Relaxed structures: R-3m YOF(0001) on Pnnm PtO2(100)

5 cells of YOF(0001) on 4 of PtO2(100), with [10-10] along [001]; the film is strained by −3.8% and −4.4% in the plane and +4.4% along its normal. The learned potential PET-MAD placed the film on the substrate, for up to three pairs of terminations. DFT then relaxed up to 6 Å on each side of the interface, with the rest of the substrate held and the rest of the film rigid, and the same atoms of each slab alone.

The interface (30 F, 110 O, 40 Pt and 30 Y atoms), relaxed in r2SCAN+rVV10:
210
Lattice="-6.3087 0 0 -3.1543 -9.0497 0 0 0 56" pbc="T T F"
O -6.309 -7.605 7.253
O -3.154 -7.605 7.253
O -6.309 -3.081 7.253
O -3.154 -3.081 7.253
Pt -7.889 -6.779 8.099
Pt -4.734 -6.779 8.099
Pt -4.734 -2.254 8.099
Pt -1.58 -2.254 8.099
O -6.31 -5.677 8.716
O -3.156 -5.677 8.716
O -6.31 -1.152 8.716
O -3.156 -1.152 8.716
O -7.885 -7.95 9.691
O -4.73 -7.95 9.691
O -4.73 -3.425 9.691
O -1.576 -3.425 9.691
Pt -6.308 -4.525 10.333
Pt -3.154 -4.525 10.333
Pt -6.308 -0.001 10.333
Pt -3.154 -0.001 10.333
O -7.885 -5.605 10.984
O -4.73 -5.605 10.984
O -4.73 -1.08 10.984
O -1.576 -1.08 10.984
O -6.307 -7.861 11.946
O -3.153 -7.861 11.946
O -6.307 -3.336 11.946
O -3.153 -3.336 11.946
Pt -7.886 -6.787 12.591
Pt -4.731 -6.787 12.591
Pt -4.731 -2.262 12.591
Pt -1.577 -2.262 12.591
O -6.309 -5.703 13.22
O -3.154 -5.703 13.22
O -6.309 -1.178 13.22
O -3.154 -1.178 13.22
O -7.886 -7.965 14.213
O -4.731 -7.965 14.213
O -4.732 -3.44 14.213
O -1.577 -3.44 14.213
Pt -6.309 -4.525 14.842
Pt -3.154 -4.525 14.842
Pt -3.154 0 14.842
Pt 0 0 14.842
O -7.886 -5.609 15.471
O -4.731 -5.609 15.471
O -4.731 -1.085 15.471
O -1.577 -1.085 15.471
O -6.309 -7.872 16.463
O -3.154 -7.872 16.463
O -6.309 -3.347 16.463
O -3.154 -3.347 16.463
Pt -7.886 -6.787 17.093
Pt -4.731 -6.787 17.093
Pt -4.731 -2.262 17.093
Pt -1.577 -2.262 17.093
O -6.309 -5.703 17.722
O -3.154 -5.703 17.722
O -6.309 -1.178 17.722
O -3.154 -1.178 17.722
O -7.886 -7.965 18.714
O -4.731 -7.965 18.714
O -4.732 -3.44 18.714
O -1.577 -3.44 18.714
Pt -6.309 -4.525 19.343
Pt -3.154 -4.525 19.343
Pt -3.154 0 19.343
Pt 0 0 19.343
O -7.886 -5.609 19.972
O -4.731 -5.609 19.972
O -4.731 -1.085 19.972
O -1.577 -1.085 19.972
O -6.309 -7.872 20.965
O -3.154 -7.872 20.965
O -6.309 -3.347 20.965
O -3.154 -3.347 20.965
Pt -7.886 -6.787 21.594
Pt -4.731 -6.787 21.594
Pt -4.731 -2.262 21.594
Pt -1.577 -2.262 21.594
O -6.309 -5.703 22.223
O -3.154 -5.703 22.223
O -6.309 -1.178 22.223
O -3.154 -1.178 22.223
O -7.886 -7.965 23.215
O -4.731 -7.965 23.215
O -4.732 -3.44 23.215
O -1.577 -3.44 23.215
Pt -6.31 -4.522 23.831
Pt -3.155 -4.523 23.833
Pt -6.308 0 23.835
Pt -3.153 0.001 23.838
O -7.885 -5.595 24.46
O -4.735 -5.594 24.462
O -4.727 -1.075 24.474
O -1.579 -1.077 24.473
O -3.149 -7.853 25.432
O -6.313 -3.352 25.447
O -6.302 -7.864 25.451
O -3.159 -3.357 25.457
Pt -7.877 -6.787 26.076
Pt -4.724 -6.786 26.076
Pt -4.738 -2.282 26.082
Pt -1.584 -2.283 26.086
O -3.15 -5.71 26.686
O -6.31 -1.167 26.653
O -3.151 -1.2 26.715
O -6.313 -5.712 26.75
O -7.861 -7.962 27.664
O -4.692 -7.971 27.66
O -4.76 -3.507 27.665
O -1.611 -3.492 27.684
Pt -6.273 -0.055 28.236
Pt -6.34 -4.561 28.332
Pt -3.192 -4.614 28.291
Pt -3.119 -0.005 28.257
O -1.508 -0.95 29.045
O -4.707 -0.983 29.06
O -7.936 -5.488 29.213
O -4.77 -5.5 29.192
F -6.292 -7.666 29.794
F -3.297 -3.55 29.956
F -6.245 -3.219 30.05
F -3.056 -8.137 30.093
F -2.895 -1.166 30.854
Y -8.137 -6.593 31.298
Y -4.993 -4.699 31.44
Y -4.948 -1.137 31.408
Y -4.978 -8.42 31.486
Y -1.816 -2.918 31.535
O -3.921 -6.501 31.953
O -7.093 -4.829 32.011
O -7.164 -8.313 32.116
O -0.681 -1.148 32.092
O -4.012 -2.977 32.203
O -4.987 -8.368 33.755
O -8.187 -6.546 33.799
O -5.027 -4.783 33.819
O -1.828 -2.953 33.789
O -4.98 -1.122 33.856
Y -7.112 -8.354 34.412
Y -3.943 -6.555 34.416
Y -7.109 -4.783 34.429
Y -0.765 -1.131 34.439
Y -3.959 -2.947 34.452
F -9.219 -8.362 35.542
F -6.052 -6.581 35.542
F -2.898 -4.749 35.547
F -6.06 -2.953 35.544
F -2.866 -1.126 35.532
F -7.109 -8.374 36.92
F -3.955 -6.565 36.92
F -7.109 -4.755 36.92
F -3.955 -2.945 36.92
F -0.801 -1.135 36.92
Y -9.21 -8.375 38.033
Y -6.056 -6.565 38.033
Y -2.902 -4.755 38.033
Y -6.056 -2.945 38.033
Y -2.902 -1.135 38.033
O -5.001 -8.375 38.65
O -8.155 -6.565 38.65
O -5.001 -4.755 38.65
O -1.847 -2.945 38.65
O -5.001 -1.135 38.65
O -9.213 -8.374 40.374
O -6.059 -6.565 40.374
O -2.905 -4.755 40.374
O -6.059 -2.945 40.374
O -2.905 -1.135 40.374
Y -5.004 -8.375 40.993
Y -8.158 -6.565 40.993
Y -5.004 -4.755 40.993
Y -1.85 -2.945 40.993
Y -5.004 -1.135 40.993
F -7.104 -8.375 42.105
F -3.95 -6.565 42.105
F -7.104 -4.755 42.105
F -3.95 -2.945 42.105
F -0.796 -1.135 42.105
F -5.006 -8.374 43.472
F -8.161 -6.565 43.472
F -5.006 -4.755 43.472
F -1.852 -2.945 43.472
F -5.006 -1.135 43.472
Y -7.114 -8.374 44.595
Y -3.96 -6.564 44.595
Y -7.114 -4.754 44.595
Y -3.96 -2.944 44.595
Y -0.806 -1.134 44.595
O -9.21 -8.374 45.216
O -6.056 -6.564 45.216
O -2.902 -4.754 45.216
O -6.056 -2.944 45.216
O -2.902 -1.135 45.216
O -7.114 -8.374 46.915
O -3.96 -6.564 46.915
O -7.114 -4.754 46.915
O -3.96 -2.944 46.915
O -0.806 -1.134 46.915
Y -9.214 -8.376 47.546
Y -6.06 -6.566 47.546
Y -2.905 -4.756 47.546
Y -6.06 -2.946 47.546
Y -2.905 -1.136 47.546
F -5.008 -8.37 48.693
F -8.163 -6.56 48.693
F -5.008 -4.75 48.693
F -1.854 -2.94 48.693
F -5.008 -1.13 48.693

The strained slab of R-3m YOF(0001) alone (30 F, 30 O and 30 Y atoms), relaxed in r2SCAN+rVV10:
90
Lattice="-6.3087 0 0 -3.1543 -9.0497 0 0 0 32" pbc="T T F"
F -9.194 -8.375 6.829
F -6.04 -6.565 6.829
F -2.885 -4.754 6.829
F -6.04 -2.945 6.829
F -2.885 -1.135 6.829
Y -4.992 -8.375 7.975
Y -8.146 -6.565 7.975
Y -4.991 -4.755 7.975
Y -1.837 -2.945 7.975
Y -4.992 -1.135 7.975
O -7.09 -8.375 8.604
O -3.935 -6.565 8.603
O -7.09 -4.755 8.603
O -3.935 -2.945 8.604
O -0.781 -1.135 8.604
O -4.996 -8.374 10.294
O -8.151 -6.564 10.294
O -4.996 -4.754 10.294
O -1.842 -2.944 10.294
O -4.996 -1.134 10.294
Y -7.095 -8.374 10.92
Y -3.941 -6.564 10.921
Y -7.095 -4.754 10.92
Y -3.941 -2.944 10.92
Y -0.786 -1.134 10.921
F -9.198 -8.374 12.033
F -6.044 -6.564 12.033
F -2.89 -4.754 12.033
F -6.044 -2.944 12.033
F -2.89 -1.134 12.033
F -7.109 -8.373 13.422
F -3.954 -6.563 13.422
F -7.109 -4.753 13.422
F -3.954 -2.943 13.422
F -0.8 -1.133 13.422
Y -9.21 -8.373 14.534
Y -6.055 -6.563 14.534
Y -2.901 -4.753 14.534
Y -6.055 -2.943 14.534
Y -2.901 -1.133 14.534
O -5 -8.373 15.151
O -8.155 -6.563 15.151
O -5 -4.753 15.151
O -1.846 -2.943 15.151
O -5 -1.133 15.151
O -9.213 -8.373 16.876
O -6.059 -6.563 16.876
O -2.904 -4.753 16.876
O -6.059 -2.943 16.876
O -2.904 -1.133 16.876
Y -5.003 -8.373 17.494
Y -8.158 -6.563 17.494
Y -5.004 -4.753 17.494
Y -1.849 -2.943 17.494
Y -5.004 -1.133 17.494
F -7.104 -8.373 18.607
F -3.949 -6.563 18.607
F -7.104 -4.753 18.607
F -3.949 -2.943 18.607
F -0.795 -1.133 18.607
F -5.006 -8.373 19.974
F -8.16 -6.563 19.974
F -5.006 -4.753 19.974
F -1.851 -2.943 19.974
F -5.006 -1.133 19.974
Y -7.114 -8.372 21.097
Y -3.959 -6.562 21.097
Y -7.114 -4.752 21.097
Y -3.959 -2.942 21.097
Y -0.805 -1.132 21.097
O -9.21 -8.373 21.718
O -6.055 -6.563 21.718
O -2.901 -4.753 21.718
O -6.055 -2.943 21.718
O -2.901 -1.133 21.718
O -7.114 -8.372 23.417
O -3.959 -6.562 23.417
O -7.114 -4.752 23.417
O -3.959 -2.942 23.417
O -0.805 -1.133 23.417
Y -9.214 -8.374 24.048
Y -6.059 -6.564 24.048
Y -2.905 -4.754 24.048
Y -6.059 -2.944 24.048
Y -2.905 -1.134 24.048
F -5.008 -8.368 25.195
F -8.162 -6.558 25.195
F -5.008 -4.748 25.195
F -1.853 -2.938 25.195
F -5.008 -1.128 25.195
